Relaxed crystal structures

MnInF3 (Pm-3m), relaxed in r2SCAN+U:
{"group": "Pm-3m", "cell": {"a": 4.24}, "sites": [["Mn", "1a", 0, 0, 0], ["In", "1b", 0.5, 0.5, 0.5], ["F", "3d", 0.5, 0, 0]]}

MgMn2SeF4 (P-4m2), relaxed in r2SCAN+U:
{"group": "P-4m2", "cell": {"a": 4.032, "c": 8.15}, "sites": [["Mg", "1a", 0, 0, 0], ["Mn", "2g", 0, 0.5, 0.3124], ["Se", "1c", 0.5, 0.5, 0.5], ["F", "2e", 0, 0, 0.24], ["F", "2g", 0, 0.5, 0.0434]]}

Mn2ClF3 (Imm2), relaxed in r2SCAN+U:
{"group": "Imm2", "cell": {"a": 3.502, "b": 10.533, "c": 5.07}, "sites": [["Mn", "4d", 0, 0.3524, 0], ["Cl", "2a", 0, 0, 0.2517], ["F", "2b", 0, 0.5, 0.2474], ["F", "4d", 0, 0.2362, 0.6607]]}

TlMn2F5 (Imm2), relaxed in r2SCAN+U:
{"group": "Imm2", "cell": {"a": 5.891, "b": 9.311, "c": 4.907}, "sites": [["Tl", "2a", 0, 0, 0], ["Mn", "4d", 0, 0.2921, 0.4699], ["F", "2b", 0, 0.5, 0.6009], ["F", "8e", 0.2365, 0.1786, 0.697]]}

ZnMn2OF4 (Imm2), relaxed in r2SCAN+U:
{"group": "Imm2", "cell": {"a": 3.334, "b": 12.148, "c": 4.876}, "sites": [["Mn", "4d", 0, 0.1502, 0], ["O", "2a", 0, 0, 0.2307], ["Zn", "2b", 0, 0.5, 0.9263], ["F", "4d", 0, 0.393, 0.2425], ["F", "4d", 0, 0.292, 0.7348]]}

AgMn2F5 (Imm2), relaxed in r2SCAN+U:
{"group": "Imm2", "cell": {"a": 3.349, "b": 11.873, "c": 5.392}, "sites": [["Mn", "4d", 0, 0.1713, 0], ["F", "2a", 0, 0, 0.1086], ["Ag", "2b", 0, 0.5, 0.9598], ["F", "4d", 0, 0.357, 0.2622], ["F", "4d", 0, 0.3155, 0.753]]}

Mn2SnOF4 (Imm2), relaxed in r2SCAN:
{"group": "Imm2", "cell": {"a": 3.383, "b": 12.307, "c": 5.441}, "sites": [["Mn", "4d", 0, 0.1692, 0], ["O", "2a", 0, 0, 0.1422], ["Sn", "2b", 0, 0.5, 0.8972], ["F", "4d", 0, 0.3308, 0.2737], ["F", "4d", 0, 0.3254, 0.7592]]}

PbMn2OF4 (Imm2), relaxed in r2SCAN+U:
{"group": "Imm2", "cell": {"a": 3.473, "b": 12.152, "c": 5.475}, "sites": [["Mn", "4d", 0, 0.1647, 0], ["O", "2a", 0, 0, 0.1418], ["Pb", "2b", 0, 0.5, 0.9174], ["F", "4d", 0, 0.3505, 0.2788], ["F", "4d", 0, 0.3112, 0.7575]]}
